Relaxed structures: MgGa2Te4

In MgGa2Te4, one Mg atom in 5 was replaced by Ca, Cd or Bi. All runs used one cell of 35 atoms, in which the atoms and the lattice relaxed.

MgGa2Te4 (I-4), relaxed in r2SCAN+D3(BJ) (our DFT code):
{"group": "I-4", "cell": {"a": 6.156, "c": 11.773}, "sites": [["Ga", "2b", 0, 0, 0.5], ["Ga", "2c", 0, 0.5, 0.25], ["Mg", "2a", 0, 0, 0], ["Te", "8g", 0.2277, 0.7512, 0.6366]]}

MgGa2Te4 (I-4), relaxed in sX-LDA (VASP):
{"group": "I-4", "cell": {"a": 6.062, "c": 11.702}, "sites": [["Ga", "2b", 0, 0, 0.5], ["Ga", "2c", 0, 0.5, 0.25], ["Mg", "2a", 0, 0, 0], ["Te", "8g", 0.2267, 0.7466, 0.637]]}

Ca substituting for Mg in MgGa2Te4 (I-4), 1 in 5, relaxed in r2SCAN (our DFT code):
{"group": "I-4", "cell": {"a": 14.111, "c": 11.733}, "sites": [["Ca", "2a", 0, 0, 0], ["Ga", "2b", 0, 0, 0.5], ["Ga", "2c", 0, 0.5, 0.25], ["Ga", "8g", 0.0988, 0.204, 0.748], ["Ga", "8g", 0.0989, 0.6961, 0.0013], ["Mg", "8g", 0.1026, 0.702, 0.4974], ["Te", "8g", 0.0445, 0.3441, 0.1373], ["Te", "8g", 0.0465, 0.8584, 0.3632], ["Te", "8g", 0.0523, 0.3566, 0.6309], ["Te", "8g", 0.0607, 0.832, 0.856], ["Te", "8g", 0.2422, 0.7449, 0.1349]]}

Ca substituting for Mg in MgGa2Te4 (I-4), 1 in 5, relaxed in PBEsol (our DFT code):
{"group": "I-4", "cell": {"a": 13.892, "c": 11.635}, "sites": [["Ca", "2a", 0, 0, 0], ["Ga", "2b", 0, 0, 0.5], ["Ga", "2c", 0, 0.5, 0.25], ["Ga", "8g", 0.0986, 0.6964, 0.0011], ["Ga", "8g", 0.0992, 0.2039, 0.7478], ["Mg", "8g", 0.1026, 0.7022, 0.4979], ["Te", "8g", 0.0423, 0.8569, 0.3601], ["Te", "8g", 0.046, 0.3401, 0.1403], ["Te", "8g", 0.0511, 0.3608, 0.6344], ["Te", "8g", 0.0643, 0.8336, 0.8525], ["Te", "8g", 0.2404, 0.2567, 0.3618]]}

Ca substituting for Mg in MgGa2Te4 (I-4), 1 in 5, relaxed in r2SCAN+D3(BJ) (our DFT code):
{"group": "I-4", "cell": {"a": 13.968, "c": 11.676}, "sites": [["Ca", "2a", 0, 0, 0], ["Ga", "2b", 0, 0, 0.5], ["Ga", "2c", 0, 0.5, 0.25], ["Ga", "8g", 0.0986, 0.6962, 0.0011], ["Ga", "8g", 0.099, 0.2039, 0.7479], ["Mg", "8g", 0.1026, 0.7021, 0.4975], ["Te", "8g", 0.0447, 0.8575, 0.3623], ["Te", "8g", 0.0455, 0.3425, 0.1382], ["Te", "8g", 0.0515, 0.3582, 0.632], ["Te", "8g", 0.0622, 0.8329, 0.8547], ["Te", "8g", 0.2428, 0.7432, 0.1356]]}

Ca substituting for Mg in MgGa2Te4 (I-4), 1 in 5, relaxed in HSE06 (our DFT code):
{"group": "I-4", "cell": {"a": 14.093, "c": 11.759}, "sites": [["Ca", "2a", 0, 0, 0], ["Ga", "2b", 0, 0, 0.5], ["Ga", "2c", 0, 0.5, 0.25], ["Ga", "8g", 0.0987, 0.6961, 0.0012], ["Ga", "8g", 0.0988, 0.2041, 0.7479], ["Mg", "8g", 0.1026, 0.702, 0.4976], ["Te", "8g", 0.0446, 0.3442, 0.1372], ["Te", "8g", 0.0466, 0.8583, 0.3634], ["Te", "8g", 0.0523, 0.3566, 0.6307], ["Te", "8g", 0.0609, 0.8318, 0.8556], ["Te", "8g", 0.2421, 0.745, 0.1349]]}

Ca substituting for Mg in MgGa2Te4 (I-4), 1 in 5, relaxed in sX-LDA (VASP):
{"group": "I-4", "cell": {"a": 13.765, "c": 11.629}, "sites": [["Ca", "2a", 0, 0, 0], ["Ga", "2b", 0, 0, 0.5], ["Ga", "2c", 0, 0.5, 0.25], ["Ga", "8g", 0.0982, 0.6961, 0.0009], ["Ga", "8g", 0.0991, 0.2042, 0.7476], ["Mg", "8g", 0.1026, 0.7021, 0.4978], ["Te", "8g", 0.0438, 0.8559, 0.3622], ["Te", "8g", 0.0473, 0.3414, 0.1385], ["Te", "8g", 0.0498, 0.3596, 0.6322], ["Te", "8g", 0.0639, 0.8335, 0.8532], ["Te", "8g", 0.2421, 0.256, 0.3644]]}

Cd substituting for Mg in MgGa2Te4 (I-4), 1 in 5, relaxed in r2SCAN (our DFT code):
{"group": "I-4", "cell": {"a": 13.904, "c": 11.84}, "sites": [["Cd", "2a", 0, 0, 0], ["Ga", "2b", 0, 0, 0.5], ["Ga", "2c", 0, 0.5, 0.25], ["Ga", "8g", 0.0994, 0.1999, 0.7499], ["Ga", "8g", 0.0995, 0.7, 0.9998], ["Mg", "8g", 0.1001, 0.7001, 0.4996], ["Te", "8g", 0.0429, 0.8559, 0.3642], ["Te", "8g", 0.0444, 0.3427, 0.1359], ["Te", "8g", 0.0554, 0.3571, 0.6353], ["Te", "8g", 0.059, 0.8435, 0.8621], ["Te", "8g", 0.2438, 0.7438, 0.1351]]}

Cd substituting for Mg in MgGa2Te4 (I-4), 1 in 5, relaxed in PBEsol (our DFT code):
{"group": "I-4", "cell": {"a": 13.679, "c": 11.755}, "sites": [["Cd", "2a", 0, 0, 0], ["Ga", "2b", 0, 0, 0.5], ["Ga", "2c", 0, 0.5, 0.25], ["Ga", "8g", 0.0993, 0.1997, 0.75], ["Ga", "8g", 0.0997, 0.7002, 0.9997], ["Mg", "8g", 0.1, 0.7, 0.4997], ["Te", "8g", 0.0385, 0.8545, 0.3611], ["Te", "8g", 0.0457, 0.3385, 0.139], ["Te", "8g", 0.0543, 0.3613, 0.6388], ["Te", "8g", 0.0628, 0.8457, 0.8599], ["Te", "8g", 0.2396, 0.2547, 0.3615]]}

Cd substituting for Mg in MgGa2Te4 (I-4), 1 in 5, relaxed in r2SCAN+D3(BJ) (our DFT code):
{"group": "I-4", "cell": {"a": 13.769, "c": 11.779}, "sites": [["Cd", "2a", 0, 0, 0], ["Ga", "2b", 0, 0, 0.5], ["Ga", "2c", 0, 0.5, 0.25], ["Ga", "8g", 0.0994, 0.1999, 0.7499], ["Ga", "8g", 0.0995, 0.7, 0.9997], ["Mg", "8g", 0.1001, 0.7001, 0.4996], ["Te", "8g", 0.0413, 0.8551, 0.3633], ["Te", "8g", 0.0452, 0.3412, 0.1368], ["Te", "8g", 0.0546, 0.3587, 0.6362], ["Te", "8g", 0.0606, 0.8441, 0.8612], ["Te", "8g", 0.2423, 0.2555, 0.364]]}

Cd substituting for Mg in MgGa2Te4 (I-4), 1 in 5, relaxed in HSE06 (our DFT code):
{"group": "I-4", "cell": {"a": 13.889, "c": 11.854}, "sites": [["Cd", "2a", 0, 0, 0], ["Ga", "2b", 0, 0, 0.5], ["Ga", "2c", 0, 0.5, 0.25], ["Ga", "8g", 0.0995, 0.2001, 0.7498], ["Ga", "8g", 0.0996, 0.6999, 0.9998], ["Mg", "8g", 0.1001, 0.7001, 0.4996], ["Te", "8g", 0.0429, 0.8558, 0.3642], ["Te", "8g", 0.0444, 0.3427, 0.1359], ["Te", "8g", 0.0554, 0.3571, 0.6353], ["Te", "8g", 0.0588, 0.8433, 0.8622], ["Te", "8g", 0.2436, 0.2561, 0.3648]]}

Cd substituting for Mg in MgGa2Te4 (I-4), 1 in 5, relaxed in sX-LDA (VASP):
{"group": "I-4", "cell": {"a": 13.583, "c": 11.702}, "sites": [["Cd", "2a", 0, 0, 0], ["Ga", "2b", 0, 0, 0.5], ["Ga", "2c", 0, 0.5, 0.25], ["Ga", "8g", 0.0994, 0.6996, 0.9998], ["Ga", "8g", 0.0994, 0.2004, 0.7496], ["Mg", "8g", 0.1003, 0.7003, 0.4995], ["Te", "8g", 0.0404, 0.8537, 0.3629], ["Te", "8g", 0.0468, 0.34, 0.1373], ["Te", "8g", 0.0527, 0.36, 0.6364], ["Te", "8g", 0.0622, 0.8445, 0.8599], ["Te", "8g", 0.241, 0.2541, 0.3637]]}

Bi substituting for Mg in MgGa2Te4 (I-4), 1 in 5, relaxed in r2SCAN (our DFT code):
{"group": "I-4", "cell": {"a": 14.245, "c": 11.562}, "sites": [["Bi", "2a", 0, 0, 0], ["Ga", "2b", 0, 0, 0.5], ["Ga", "2d", 0, 0.5, 0.75], ["Ga", "8g", 0.0969, 0.7978, 0.2496], ["Ga", "8g", 0.1006, 0.3105, 0.9974], ["Mg", "8g", 0.1046, 0.2957, 0.5051], ["Te", "8g", 0.0441, 0.6545, 0.8624], ["Te", "8g", 0.046, 0.1402, 0.6391], ["Te", "8g", 0.0475, 0.6468, 0.3675], ["Te", "8g", 0.0635, 0.1712, 0.1389], ["Te", "8g", 0.242, 0.2541, 0.8639]]}

Bi substituting for Mg in MgGa2Te4 (I-4), 1 in 5, relaxed in PBEsol (our DFT code):
{"group": "I-4", "cell": {"a": 13.662, "c": 11.892}, "sites": [["Bi", "2a", 0, 0, 0], ["Ga", "2b", 0, 0, 0.5], ["Ga", "2c", 0, 0.5, 0.25], ["Ga", "8g", 0.0997, 0.695, 0.003], ["Ga", "8g", 0.1015, 0.2022, 0.7455], ["Mg", "8g", 0.1009, 0.7006, 0.4979], ["Te", "8g", 0.0361, 0.8542, 0.361], ["Te", "8g", 0.047, 0.3363, 0.1406], ["Te", "8g", 0.0506, 0.3655, 0.6369], ["Te", "8g", 0.0694, 0.8346, 0.8517], ["Te", "8g", 0.2368, 0.2532, 0.3616]]}

Bi substituting for Mg in MgGa2Te4 (I-4), 1 in 5, relaxed in r2SCAN+D3(BJ) (our DFT code):
{"group": "I-4", "cell": {"a": 14.101, "c": 11.488}, "sites": [["Bi", "2a", 0, 0, 0], ["Ga", "2b", 0, 0, 0.5], ["Ga", "2d", 0, 0.5, 0.75], ["Ga", "8g", 0.0967, 0.7978, 0.2497], ["Ga", "8g", 0.1004, 0.3107, 0.9974], ["Mg", "8g", 0.1047, 0.2954, 0.5056], ["Te", "8g", 0.0441, 0.1409, 0.6405], ["Te", "8g", 0.045, 0.6563, 0.8612], ["Te", "8g", 0.0464, 0.645, 0.3666], ["Te", "8g", 0.0656, 0.1708, 0.1404], ["Te", "8g", 0.2426, 0.2557, 0.8629]]}

Bi substituting for Mg in MgGa2Te4 (I-4), 1 in 5, relaxed in HSE06 (our DFT code):
{"group": "I-4", "cell": {"a": 14.217, "c": 11.59}, "sites": [["Bi", "2a", 0, 0, 0], ["Ga", "2b", 0, 0, 0.5], ["Ga", "2d", 0, 0.5, 0.75], ["Ga", "8g", 0.0973, 0.7978, 0.2497], ["Ga", "8g", 0.1007, 0.3104, 0.9972], ["Mg", "8g", 0.1044, 0.2958, 0.5046], ["Te", "8g", 0.0442, 0.6544, 0.8627], ["Te", "8g", 0.046, 0.1404, 0.6388], ["Te", "8g", 0.0478, 0.6466, 0.3673], ["Te", "8g", 0.0631, 0.171, 0.1387], ["Te", "8g", 0.2422, 0.2544, 0.8638]]}
